Relaxed surfaces of BiBa3As3 (P213)

Miller indices refer to the conventional cell with roughly a = 9.7 Å. A slab's termination, or an adsorbate's site, needn't be the most stable one. Unless it was free, the lattice is the bulk crystal's, which may come from another functional.

A (110) slab (24 As, 24 Ba and 8 Bi atoms), relaxed in r2SCAN+rVV10 with the first 24 atoms held:
56
Lattice="9.8626 0 0 0 13.9479 0 0 0 29.6268" pbc="T T F"
Ba 0.619 3.487 12.195
As 2.489 9.393 12.156
Ba 5.561 10.461 12.18
Ba 4.302 2.597 13.07
Ba 6.666 5.94 13.07
Ba 9.244 9.586 13.07
Bi 2.172 13.532 13.07
Bi 2.76 6.974 13.486
As 0.109 6.238 13.839
As 4.822 13.179 13.806
Ba 8.128 0 14.104
As 1.402 1.65 14.753
As 6.333 8.811 14.874
Ba 3.197 10.461 15.523
As 5.04 4.223 15.788
As 9.754 11.23 15.821
Bi 7.691 3.487 16.141
Ba 4.312 0.875 16.557
Ba 1.735 4.521 16.557
Ba 9.233 7.864 16.557
Bi 7.103 10.877 16.557
Ba 0.629 0 17.447
Ba 5.55 6.974 17.432
As 7.42 1.068 17.471
As 6.134 2.272 8.154
Ba 3.14 3.39 8.823
As 0.044 4.159 8.97
As 4.843 11.047 8.975
Ba 9.034 1.127 9.183
Bi 7.531 10.481 9.154
Ba 4.613 7.874 9.482
Bi 7.207 4.141 9.752
Ba 1.838 11.645 9.968
Ba 5.567 0.016 10.393
Ba 0.532 6.924 10.435
As 2.33 0.877 10.635
As 7.436 8.135 10.642
As 8.492 12.23 11.08
As 3.559 5.386 11.343
As 7.406 2.564 12.1
As 2.475 7.897 17.527
As 8.491 5.075 18.284
As 3.561 12.179 18.546
As 2.505 2.326 18.985
As 7.261 9.584 18.992
Ba 5.464 3.537 19.192
Ba 0.635 10.445 19.234
Ba 6.77 12.764 19.658
Bi 2.276 6.32 19.874
Ba 9.544 2.587 20.145
Ba 4.102 9.334 20.444
Bi 2.6 13.928 20.473
As 4.975 6.302 20.657
As 9.775 13.362 20.652
Ba 8.071 7.071 20.803
As 1.202 8.189 21.473

A (100) slab (24 As, 24 Ba and 8 Bi atoms), relaxed in r2SCAN+rVV10:
56
Lattice="9.8626 0 0 0 9.8626 0 0 0 35.3074" pbc="T T F"
As 2.646 6.151 8.076
Ba 3.731 9.249 8.191
Ba 5.741 5.225 8.319
As 4.961 2.321 9.271
Ba 1.701 3.336 9.679
Bi 7.631 2.109 10.018
As 8.463 4.75 10.155
As 1.416 9.691 10.26
Bi 2.431 7.056 10.6
As 5.17 7.469 10.862
Ba 8.388 8.027 11.036
Ba 4.39 0.533 12.051
Ba 5.543 4.381 12.053
As 7.422 1.437 12.686
As 2.492 3.553 12.886
Ba 0.655 0.642 13.333
Ba 9.194 4.292 13.349
As 9.686 7.431 14.143
Ba 3.103 6.642 14.517
Bi 7.034 7.71 14.902
As 3.488 0.06 15.19
As 6.266 5.058 15.155
Bi 2.747 2.727 15.51
Ba 6.628 1.736 15.916
As 0.088 2.496 16.262
Ba 9.17 5.563 17.029
Ba 0.56 9.247 17.033
As 7.318 8.47 17.563
As 2.387 6.324 17.744
Ba 5.491 5.547 18.274
Ba 4.239 9.231 18.278
As 5.019 2.435 19.045
Ba 1.697 3.195 19.391
Bi 7.678 2.204 19.797
As 8.419 4.871 20.117
As 1.335 9.735 20.153
Bi 2.102 7.084 20.405
Ba 8.034 8.152 20.79
As 4.754 7.363 21.165
Ba 4.263 0.64 21.958
Ba 5.586 4.29 21.974
As 7.423 1.378 22.421
As 2.49 3.494 22.621
Ba 0.611 0.551 23.254
Ba 9.321 4.399 23.257
Ba 3.457 6.767 24.272
As 0.239 7.325 24.446
Bi 7.362 7.738 24.707
As 6.347 5.103 25.048
As 3.531 0.182 25.152
Bi 2.699 2.822 25.289
Ba 6.633 1.595 25.629
As 0.03 2.611 26.037
Ba 0.809 9.569 26.989
Ba 8.663 5.545 27.116
As 7.577 8.643 27.232

A (211) slab (36 As, 36 Ba and 12 Bi atoms), relaxed in r2SCAN+rVV10 with the first 31 atoms held:
84
Lattice="13.9479 0 0 0 17.0826 0 0 0 27.7964" pbc="T T F"
Ba 2.453 1.002 11.844
Ba 4.377 5.331 11.926
Ba 4.362 13.878 11.935
Bi 3.071 9.795 12.2
Ba 10.461 2.689 12.44
Ba 10.461 6.784 12.44
Bi 10.461 10.474 12.44
Ba 10.461 15.308 12.44
As 7.743 5.031 12.776
As 13.034 0.538 13.038
As 12.88 9.232 12.987
As 7.71 13.671 12.973
As 4.401 7.977 13.818
Ba 6.099 2.49 13.948
Ba 1.034 6.696 13.857
Ba 6.084 11.025 13.94
As 2.718 11.926 13.94
As 4.555 16.419 13.945
As 2.751 3.538 14.099
Bi 0.416 15.489 14.214
As 8.778 9.232 14.261
As 8.657 0.538 14.369
As 12.111 5.031 14.627
As 12.298 13.671 14.557
Bi 6.974 15.489 14.934
Ba 0 2.49 15.464
Ba 0 11.025 15.481
Ba 6.974 6.696 15.647
Ba 9.427 12.39 15.87
Ba 11.336 8.184 15.961
Ba 11.351 16.719 15.953
Ba 11.551 2.816 7.985
Ba 11.775 11.283 7.959
Ba 3.287 12.668 8.35
Ba 3.241 3.895 8.418
Bi 9.277 15.707 8.357
Bi 4.39 16.806 8.707
As 0.808 10.693 8.788
As 0.571 2.146 8.864
Ba 3.287 8.44 8.923
As 5.715 6.126 9.011
As 6.331 14.869 8.962
As 10.968 13.868 9.485
As 2.354 15.359 9.827
As 9.928 0.706 9.895
Ba 13.058 7.995 9.932
Ba 13.182 16.472 9.876
As 11.484 4.985 10.04
As 9.906 9.409 9.95
Bi 7.297 4.199 10.081
Ba 8.031 12.354 10.119
As 1.694 6.077 10.294
As 5.129 2.152 10.421
As 5.08 10.791 10.482
Bi 13.904 3.982 10.836
Ba 7.083 8.177 11.245
Ba 7.096 16.846 11.438
Ba 0.015 12.138 11.741
Bi 9.953 4.028 16.092
Bi 3.526 4.698 16.417
Ba 3.4 14.063 16.606
Ba 3.522 9.735 16.678
Ba 3.671 1.02 16.81
As 0.72 16.387 16.845
As 5.981 3.547 16.99
As 0.684 7.897 16.962
As 6.136 11.829 17.054
Ba 8.113 0.695 17.741
As 9.549 6.194 17.736
As 11.507 10.76 17.849
As 11.272 2.369 17.886
Ba 12.701 5.324 18.028
As 9.799 14.964 18.05
Bi 7.273 9.668 18.099
Ba 12.788 13.696 18.151
As 5.5 15.942 18.173
As 1.695 3.603 18.321
As 1.622 11.88 18.295
As 5.416 7.773 18.561
Bi 13.851 9.869 18.895
Ba 13.815 1.173 19.178
Ba 2.521 6.65 19.171
Ba 7.15 5.217 19.388
Ba 7.282 13.77 19.387

A (210) slab (36 As, 36 Ba and 12 Bi atoms), relaxed in r2SCAN+rVV10 with the first 28 atoms held:
84
Lattice="9.8626 0 0 0 22.0535 0 0 0 28.4785" pbc="T T F"
Ba 4.312 5.241 12.311
As 5.04 8.66 12.64
Bi 7.691 7.85 12.742
Ba 0.629 4.129 12.878
As 7.374 21.524 12.937
Bi 2.172 18.351 13.005
As 3.529 2.233 13.244
As 7.42 5.135 13.239
As 6.333 13.302 13.224
Ba 0.619 0.277 13.409
Ba 1.735 8.699 13.463
As 4.822 17.784 13.591
Ba 4.302 21.209 13.958
Ba 8.128 18.419 14.117
Ba 3.197 14.662 14.361
Ba 9.233 11.871 14.521
As 9.754 15.297 14.887
Ba 6.666 2.327 15.015
Ba 5.55 10.75 15.07
As 2.489 5.892 15.239
As 8.461 8.794 15.234
As 1.402 19.779 15.255
As 2.442 11.556 15.542
Bi 7.103 14.729 15.473
Ba 5.561 6.898 15.6
Bi 2.76 3.177 15.736
As 0.109 2.367 15.839
Ba 9.244 5.786 16.168
Ba 4.508 13.957 7.832
Bi 7.49 16.57 8.293
As 4.827 17.176 8.298
Ba 0.483 12.784 8.515
As 3.257 10.977 8.611
As 6.274 0.261 9.023
As 7.378 13.867 9.014
As 4.428 4.44 9.089
Bi 1.818 4.78 9.099
Ba 0.442 8.827 9.11
As 7.373 8.071 9.186
Ba 4.324 7.884 9.423
Ba 1.838 17.512 9.461
Ba 7.793 4.977 9.808
Ba 9.164 21.077 9.779
Ba 3.341 1.432 10.074
As 0.038 2.144 10.38
As 2.444 14.551 10.508
Ba 5.577 19.576 10.52
Ba 6.622 10.966 10.622
As 8.474 17.722 10.646
As 1.439 6.603 11.027
As 2.364 20.348 11.099
Bi 7.093 1.581 11.176
Bi 2.732 11.858 11.162
Ba 5.499 15.696 11.208
As 0.074 11.165 11.353
Ba 9.203 14.664 11.743
Ba 4.271 18.417 16.735
As 5.005 21.915 17.125
Bi 2.162 9.446 17.302
Ba 0.568 17.384 17.27
Bi 7.663 21.223 17.317
As 7.296 12.732 17.38
As 6.371 4.423 17.452
As 3.542 15.358 17.832
Ba 1.691 0.061 17.856
Ba 0.646 13.504 17.958
As 7.376 18.529 17.971
As 4.969 8.882 18.098
Ba 8.272 9.595 18.404
Ba 2.862 6.05 18.67
Ba 4.233 12.003 18.699
Ba 6.769 15.568 19.017
Ba 9.255 3.143 19.056
As 2.441 2.956 19.292
Ba 5.373 2.2 19.369
Bi 6.75 6.247 19.38
As 9.36 6.587 19.39
As 1.342 10.766 19.455
As 2.446 19.214 19.465
As 8.188 0.05 19.867
Ba 5.414 20.296 19.963
As 9.758 15.904 20.18
Bi 2.559 16.51 20.185
Ba 9.439 19.123 20.647

A (201) slab (36 As, 36 Ba and 12 Bi atoms), relaxed in r2SCAN+rVV10 with the first 42 atoms held:
84
Lattice="9.8626 0 0 0 22.0535 0 0 0 30.9558" pbc="T T F"
As 3.529 16.627 12.239
As 5.04 8.174 12.311
Ba 9.244 21.223 12.447
Bi 7.691 7.587 12.878
Ba 1.735 8.699 12.946
As 2.442 12.232 12.894
Ba 5.55 11.304 13
Ba 0.619 15.161 13.545
Ba 6.666 17.765 13.599
As 7.374 14.232 13.651
Bi 2.76 18.877 13.667
Ba 4.312 5.241 14.098
As 0.109 18.291 14.234
As 8.461 9.837 14.306
As 6.333 21.059 14.403
Ba 3.197 0.776 14.497
As 9.754 1.599 14.537
Ba 4.302 14.593 14.657
As 7.42 5.713 14.905
Ba 0.629 4.692 15.22
Bi 7.103 1.497 15.346
Bi 2.172 11.735 15.609
Ba 5.561 8.54 15.736
As 2.489 7.519 16.051
Ba 9.233 20.693 16.299
As 4.822 11.633 16.419
Ba 8.128 12.456 16.458
As 1.402 14.227 16.553
As 3.529 3.395 16.65
As 5.04 16.995 16.721
Ba 9.244 7.991 16.857
Bi 7.691 16.409 17.289
As 2.442 21.053 17.305
Ba 1.735 17.521 17.356
Ba 5.55 20.125 17.411
Ba 0.619 1.929 17.956
Ba 6.666 4.533 18.01
As 7.374 1 18.062
Bi 2.76 5.645 18.078
Ba 4.312 14.063 18.509
As 0.109 5.059 18.645
As 8.461 18.658 18.716
As 4.885 21.452 8.14
Ba 5.782 2.409 8.39
As 2.692 3.456 8.546
Bi 7.557 20.924 8.57
Ba 1.728 0.418 8.798
Ba 4.517 18.601 9.703
As 8.468 1.157 9.872
Ba 3.863 6.075 10.074
As 6.158 12.638 10.082
As 0.053 14.748 10.249
Ba 3.172 14.002 10.382
As 7.37 19.172 10.688
Ba 0.461 17.855 10.806
Bi 7.203 14.96 10.923
Bi 2.446 3.068 11.207
Ba 5.561 22.036 11.412
Ba 9.043 11.981 11.542
As 2.534 20.629 11.514
As 5.166 3.268 11.657
Ba 8.377 3.617 12.101
As 1.406 5.511 12.08
As 6.337 7.721 18.876
Ba 3.446 9.615 18.855
As 0.235 9.964 19.299
Ba 4.112 1.251 19.414
As 7.465 14.657 19.442
Ba 0.63 13.249 19.544
Bi 7.377 10.164 19.749
Bi 2.271 20.326 20.033
Ba 5.392 17.43 20.15
As 2.439 16.113 20.268
Ba 8.104 21.283 20.573
As 4.985 20.537 20.707
As 1.227 0.594 20.874
Ba 8.794 7.157 20.882
As 3.537 12.076 21.084
Ba 9.448 16.685 21.253
Ba 6.659 12.814 22.158
As 7.623 9.776 22.41
Bi 2.626 14.362 22.386
Ba 0.851 10.823 22.566
As 9.816 13.834 22.816

A (201) slab (60 As, 60 Ba and 20 Bi atoms), relaxed in r2SCAN+rVV10 with the first 42 atoms held:
140
Lattice="9.8626 0 0 0 22.0535 0 0 0 39.7772" pbc="T T F"
As 3.529 3.395 16.65
As 5.04 16.995 16.721
Ba 9.244 7.991 16.857
Bi 7.691 16.409 17.289
As 2.442 21.053 17.305
Ba 1.735 17.521 17.356
Ba 5.55 20.125 17.411
Ba 0.619 1.929 17.956
Ba 6.666 4.533 18.01
As 7.374 1 18.062
Bi 2.76 5.645 18.078
Ba 4.312 14.063 18.509
As 0.109 5.059 18.645
As 8.461 18.658 18.716
As 6.333 7.827 18.814
Ba 3.197 9.597 18.908
As 9.754 10.421 18.948
Ba 4.302 1.361 19.067
As 7.42 14.535 19.315
Ba 0.629 13.514 19.63
Bi 7.103 10.318 19.757
Bi 2.172 20.556 20.02
Ba 5.561 17.361 20.147
As 2.489 16.34 20.462
Ba 9.233 7.461 20.71
As 4.822 20.454 20.83
Ba 8.128 21.278 20.869
As 1.402 0.995 20.963
As 5.04 3.763 21.132
As 3.529 12.216 21.061
Ba 9.244 16.812 21.268
Bi 7.691 3.177 21.7
As 2.442 7.821 21.716
Ba 1.735 4.289 21.767
Ba 5.55 6.893 21.822
Ba 0.619 10.75 22.366
Ba 6.666 13.354 22.421
As 7.374 9.822 22.472
Bi 2.76 14.466 22.488
Ba 4.312 0.83 22.92
As 8.461 5.426 23.127
As 0.109 13.88 23.056
As 4.866 21.571 8.105
Ba 5.793 2.524 8.321
As 2.683 3.555 8.521
Bi 7.528 21.006 8.554
Ba 1.714 0.522 8.743
Ba 4.483 18.696 9.608
As 8.456 1.239 9.833
Ba 3.787 6.201 10.039
As 6.077 12.69 10.079
As 9.854 14.749 10.285
Ba 3.076 13.994 10.401
Ba 0.378 17.868 10.737
As 7.312 19.269 10.682
Bi 7.159 14.972 10.99
Bi 2.531 3.127 11.189
Ba 5.508 0.096 11.392
As 2.479 20.68 11.414
As 5.257 3.415 11.513
Ba 8.997 11.928 11.467
Ba 8.433 3.685 12.08
As 1.45 5.528 12.119
As 3.516 16.698 12.08
Ba 9.235 21.316 12.375
As 4.906 8.104 12.453
Bi 7.575 7.553 12.834
Ba 5.481 11.289 12.92
As 2.259 12.138 12.93
Ba 1.766 8.673 13.245
Bi 2.682 18.899 13.515
Ba 0.555 15.101 13.598
Ba 6.615 17.807 13.586
As 7.367 14.213 13.707
Ba 4.435 5.215 14.036
As 8.477 9.817 14.136
As 0.05 18.314 14.112
As 6.277 21.162 14.406
Ba 3.101 0.723 14.624
As 9.763 1.62 14.565
Ba 4.3 14.602 14.604
As 7.495 5.729 14.932
Ba 0.699 4.716 15.219
Bi 7.095 1.561 15.371
Ba 5.602 8.566 15.726
Bi 2.156 11.738 15.667
As 2.526 7.534 16.124
Ba 9.201 20.686 16.262
As 4.822 11.652 16.388
Ba 8.117 12.456 16.371
As 1.441 14.242 16.586
As 6.372 16.633 23.191
Ba 3.186 18.419 23.407
As 9.754 19.223 23.39
Ba 4.27 10.189 23.515
As 7.457 1.288 23.653
Ba 0.671 0.256 24.051
Bi 7.088 19.137 24.11
Bi 2.164 7.26 24.406
Ba 5.631 4.105 24.559
As 2.564 3.093 24.845
As 4.831 7.202 25.212
Ba 8.032 8.099 25.153
Ba 9.231 16.273 25.173
As 1.346 9.713 25.371
As 3.545 21.058 25.641
Ba 9.366 3.606 25.741
As 4.981 12.561 25.665
As 2.436 16.661 26.07
Ba 1.684 13.068 26.191
Ba 5.486 15.773 26.18
Bi 7.614 11.976 26.262
Ba 6.697 0.148 26.532
As 7.19 18.737 26.847
Bi 2.644 1.269 26.943
Ba 0.55 19.586 26.857
As 9.838 0.718 27.324
Ba 4.304 9.559 27.402
As 6.381 3.294 27.658
Ba 3.502 5.136 27.697
As 8.448 14.177 27.697
As 0.325 5.406 28.264
Ba 4.066 18.947 28.31
Ba 0.576 8.725 28.385
As 7.411 10.195 28.363
Bi 7.463 5.695 28.589
Bi 2.228 15.903 28.787
Ba 5.309 13.007 29.04
As 2.381 11.606 29.095
Ba 8.008 16.88 29.376
As 4.922 16.126 29.492
Ba 8.718 2.62 29.738
As 1.145 18.185 29.698
As 3.525 7.582 29.944
Ba 9.414 12.179 30.169
Ba 6.645 8.3 31.034
Bi 2.597 9.869 31.224
As 7.614 5.267 31.256
Ba 0.862 6.297 31.456
As 9.797 9.304 31.672

A (211) slab (36 As, 36 Ba and 12 Bi atoms), relaxed in r2SCAN+rVV10 with the first 32 atoms held:
84
Lattice="13.9479 0 0 0 17.0826 0 0 0 27.6562" pbc="T T F"
Ba 6.974 1.002 11.703
Ba 9.427 6.696 11.926
Ba 11.336 2.49 12.018
Ba 11.351 11.025 12.009
Bi 10.045 15.489 12.283
Ba 3.487 3.919 12.523
Ba 3.487 8.384 12.523
Ba 3.487 12.479 12.523
Bi 3.487 16.168 12.523
As 0.769 10.725 12.859
As 0.736 2.282 13.056
As 6.06 6.232 13.121
As 5.906 14.926 13.07
Ba 8.008 12.39 13.94
As 11.375 13.671 13.9
As 9.692 0.538 14.023
As 11.529 5.031 14.028
Ba 13.073 8.184 14.031
Ba 13.058 16.719 14.022
As 9.725 9.232 14.181
Bi 7.39 4.101 14.296
As 1.804 14.926 14.344
As 1.683 6.232 14.452
As 5.324 2.282 14.639
As 5.137 10.725 14.709
Bi 0 4.101 15.016
Ba 6.974 8.184 15.547
Ba 6.974 16.719 15.564
Ba 0 12.39 15.73
Ba 2.453 1.002 15.953
Ba 4.377 5.331 16.036
Ba 4.362 13.878 16.044
Ba 4.579 8.276 8.036
Ba 4.873 17.02 7.98
Ba 2.052 12.384 8.431
Ba 10.192 1.203 8.48
Ba 10.306 9.578 8.542
Bi 2.67 4.072 8.686
As 12.86 3.271 8.828
As 7.757 16.222 8.76
Bi 10.773 4.858 8.929
As 7.59 7.873 8.965
As 12.86 11.886 9.037
Ba 10.285 14.122 8.975
As 4.382 10.754 9.845
As 4.379 2.26 9.911
As 2.842 15.024 9.926
Ba 6.126 5.114 9.967
Ba 6.143 13.755 10.043
Ba 1.049 1.027 10.143
As 3.011 6.38 10.069
As 8.852 3.514 10.312
Bi 0.285 9.72 10.273
As 8.662 11.757 10.368
As 12.04 16.454 10.565
As 12.145 8.009 10.653
Bi 6.848 9.754 10.813
Ba 0.091 5.375 11.25
Ba 13.889 13.933 11.582
Bi 3.105 9.8 16.27
Ba 10.504 2.505 16.532
Bi 10.394 10.457 16.611
As 7.772 4.947 16.946
Ba 10.732 6.74 16.853
As 13.074 0.452 17.045
As 7.549 13.707 16.961
Ba 10.466 15.235 16.963
As 12.904 9.298 17.112
Ba 1.266 7.01 17.679
Bi 0.52 15.367 17.891
As 4.487 16.583 17.937
As 1.948 3.799 18.02
As 4.468 8.039 17.98
As 2.695 11.877 17.951
Ba 6.031 2.283 18.147
As 13.464 4.355 18.181
Ba 6.052 11.075 18.228
As 8.768 9.074 18.311
As 8.612 0.552 18.361
As 12.649 13.622 18.645
Bi 6.855 15.57 18.938
Ba 6.991 6.878 19.289
Ba 0.118 11.021 19.524
Ba 0.265 1.737 19.627

A (320) slab (48 As, 48 Ba and 16 Bi atoms), relaxed in r2SCAN+rVV10 with the first 48 atoms held:
112
Lattice="9.8626 0 0 0 35.5602 0 0 0 27.9605" pbc="T T F"
As 7.42 6.339 11.667
Ba 9.244 29.231 11.757
As 1.402 21.12 11.851
As 0.109 25.798 11.854
As 3.529 3.46 12.032
As 9.754 16.627 12.042
As 7.374 0.681 12.07
Ba 9.233 13.182 12.103
Ba 0.619 1.539 12.438
Bi 2.172 33.101 12.531
Bi 7.103 16.136 12.694
Ba 5.55 12.138 12.787
Ba 4.302 0.495 13.122
As 8.461 10.217 13.193
As 2.442 12.996 13.156
As 4.822 32.611 13.183
As 5.04 23.439 13.371
As 6.333 28.118 13.374
Ba 4.312 20.006 13.468
As 2.489 7.338 13.558
Bi 7.691 22.649 13.573
Ba 8.128 33.306 13.626
Ba 6.666 3.773 13.778
Ba 5.561 8.381 13.791
Ba 0.629 18.973 14.169
Ba 1.735 23.581 14.183
Ba 3.197 29.608 14.334
Bi 2.76 4.705 14.388
As 7.42 20.016 14.402
Ba 9.244 7.348 14.492
As 0.109 3.915 14.59
As 1.402 34.797 14.586
As 7.374 14.358 14.805
As 3.529 17.137 14.768
Ba 9.233 26.859 14.839
As 9.754 30.304 14.777
Ba 0.619 15.216 15.173
Bi 2.172 11.218 15.266
Bi 7.103 29.813 15.429
Ba 5.55 25.815 15.522
As 4.822 10.727 15.919
Ba 4.302 14.172 15.857
As 8.461 23.894 15.928
As 2.442 26.673 15.891
As 5.04 1.556 16.106
As 6.333 6.234 16.109
Ba 4.312 33.683 16.203
As 2.489 21.015 16.293
Ba 4.531 28.103 7.939
As 4.839 31.352 8.012
Bi 7.503 30.745 8.088
As 6.153 1.095 8.156
Ba 0.517 27.045 8.779
Ba 9.043 35.365 9.014
Ba 3.175 2.091 9.116
As 3.265 25.239 9.096
As 7.396 28.138 9.121
Ba 1.831 31.822 9.113
As 0.068 2.806 9.376
Ba 0.427 23.234 9.831
Ba 5.571 34.033 9.93
Bi 7.211 2.663 10.074
As 7.377 22.455 10.118
Bi 1.956 19.053 10.264
Ba 4.324 22.245 10.255
As 8.468 32.139 10.3
As 4.564 18.788 10.42
As 2.336 34.805 10.379
As 2.478 29.023 10.523
Ba 4.512 6.338 10.714
Bi 7.526 8.987 10.839
As 4.858 9.563 10.77
As 6.328 14.498 10.793
Ba 7.876 19.427 11.019
Ba 6.613 25.519 11.09
Ba 5.532 30.257 11.085
Ba 0.526 5.218 11.398
Bi 2.764 26.443 11.524
Ba 3.355 15.864 11.672
Ba 1.913 9.964 11.934
Ba 6.844 17.39 16.027
Ba 8.286 11.49 16.288
Bi 7.696 0.911 16.437
Ba 5.458 22.136 16.562
Ba 1.681 1.835 16.871
Ba 2.944 7.927 16.941
Ba 0.601 32.658 16.875
Bi 2.594 18.367 17.122
As 1.397 12.856 17.167
As 9.789 17.791 17.191
Ba 9.443 21.016 17.246
As 7.409 33.891 17.438
As 9.495 8.566 17.541
As 7.268 28.109 17.581
Ba 9.255 5.109 17.706
Bi 6.888 8.301 17.696
As 3.536 30.775 17.66
As 2.446 4.899 17.843
Bi 2.279 24.691 17.887
Ba 0.64 28.881 18.031
Ba 5.358 4.12 18.13
As 4.999 24.548 18.585
Ba 8.106 25.263 18.844
Ba 6.762 31.092 18.848
As 2.465 34.776 18.84
As 8.197 2.115 18.865
Ba 4.112 27.549 18.947
Ba 5.448 0.309 19.182
As 1.221 26.259 19.805
As 9.77 31.562 19.949
Bi 2.571 32.17 19.873
Ba 9.463 34.811 20.022

A (311) slab (48 As, 48 Ba and 16 Bi atoms), relaxed in r2SCAN+rVV10 with the first 41 atoms held:
112
Lattice="13.9479 0 0 6.9739 23.1299 0 0 0 28.4039" pbc="T T F"
Ba 9.427 4.945 11.965
Ba 14.981 16.51 11.965
Ba 3.487 2.107 12.07
As 18.349 17.778 12.15
As 0.736 0.403 12.309
As 12.111 14.736 12.434
Ba 3.487 6.503 12.847
Ba 11.351 9.194 12.801
Ba 13.948 12.088 12.816
As 8.778 18.937 12.805
Ba 20.032 20.759 12.801
As 16.666 21.646 12.958
As 6.06 4.28 13.061
As 14.717 8.75 13.585
Ba 3.487 10.536 13.56
As 11.529 2.94 13.745
Ba 6.974 16.198 13.728
Bi 7.39 1.977 13.847
Bi 10.045 13.542 13.847
As 5.324 0.127 13.869
Bi 17.435 14.169 14.202
Ba 13.073 6.044 14.297
Ba 11.336 17.609 14.297
Ba 13.948 20.49 14.319
As 1.683 4.049 14.372
As 5.906 12.851 14.524
Bi 13.948 1.852 14.556
As 9.725 7.05 14.627
Ba 8.008 10.202 14.939
Ba 9.427 21.767 14.939
Ba 17.435 18.929 15.043
As 11.375 11.47 15.123
As 14.684 17.224 15.283
As 5.137 8.428 15.407
Ba 10.461 0.195 15.821
Ba 4.377 2.886 15.774
Ba 6.974 5.78 15.79
As 15.752 12.629 15.779
Ba 13.058 14.451 15.774
As 9.692 15.338 15.931
As 20.007 21.102 16.035
Bi 7.406 13.999 8.025
As 4.976 12.727 8.137
Bi 2.767 2.952 8.289
Ba 6.85 10.201 8.33
Ba 4.219 6.961 8.395
As 9.794 19.719 8.833
As 7.483 6.859 8.883
As 4.376 0.986 9.126
Ba 10.606 8.293 9.062
Ba 8.362 22.573 9.166
Ba 16.354 11.39 9.293
As 19.284 21.151 9.558
Ba 18.511 15.488 9.711
Ba 6.166 3.764 9.754
Ba 7.078 18.439 9.882
As 12.952 10.565 9.952
As 2.923 4.874 10.216
Ba 10.308 12.764 10.318
Ba 10.702 17.02 10.343
As 4.462 9.242 10.584
As 7.797 15.089 10.586
As 8.459 2.017 10.826
Bi 14.294 8.267 10.85
Bi 17.167 19.961 10.794
Ba 13.728 22.447 10.827
As 12.218 6.445 10.967
As 8.645 10.163 11.093
Ba 11.25 0.677 11.302
Ba 14.039 3.734 11.319
Bi 6.876 8.02 11.298
Bi 10.564 20.444 11.313
Ba 6.146 12.365 11.353
As 16.72 13.495 11.598
As 12.946 19.024 11.554
As 7.814 2.453 16.589
Ba 10.532 4.346 16.714
Bi 3.093 7.179 16.71
Ba 14.024 9.779 16.686
As 11.589 19.729 16.949
Bi 7.389 18.893 17.052
Bi 10.279 7.959 17.222
Ba 6.898 14.294 17.237
As 15.72 20.865 17.2
As 5.221 17.149 17.279
As 12.766 6.854 17.434
Ba 4.314 11.371 17.446
Ba 13.201 22.894 17.36
As 2.882 0.533 17.459
As 12.642 2.163 17.478
Bi 14.075 18.647 17.544
Ba 14.886 4.429 17.805
Ba 16.148 15.264 17.979
As 7.541 11.047 18.169
As 4.371 4.963 18.321
Ba 10.474 12.626 18.323
As 8.634 6.302 18.64
Ba 7.068 22.827 18.558
As 16.611 8.854 18.682
Ba 10.517 16.834 18.668
Ba 18.33 19.896 18.744
As 13.012 14.858 18.812
Ba 6.002 8.163 18.959
Bi 3.488 2.224 19.529
Ba 7.057 3.674 19.464
As 4.566 13.862 19.627
Ba 10.597 21.278 19.619
As 7.647 19.618 19.719
As 8.683 14.636 20.102
As 5.559 0.901 20.447
Bi 6.87 12.587 20.388
Ba 6.273 16.525 20.44
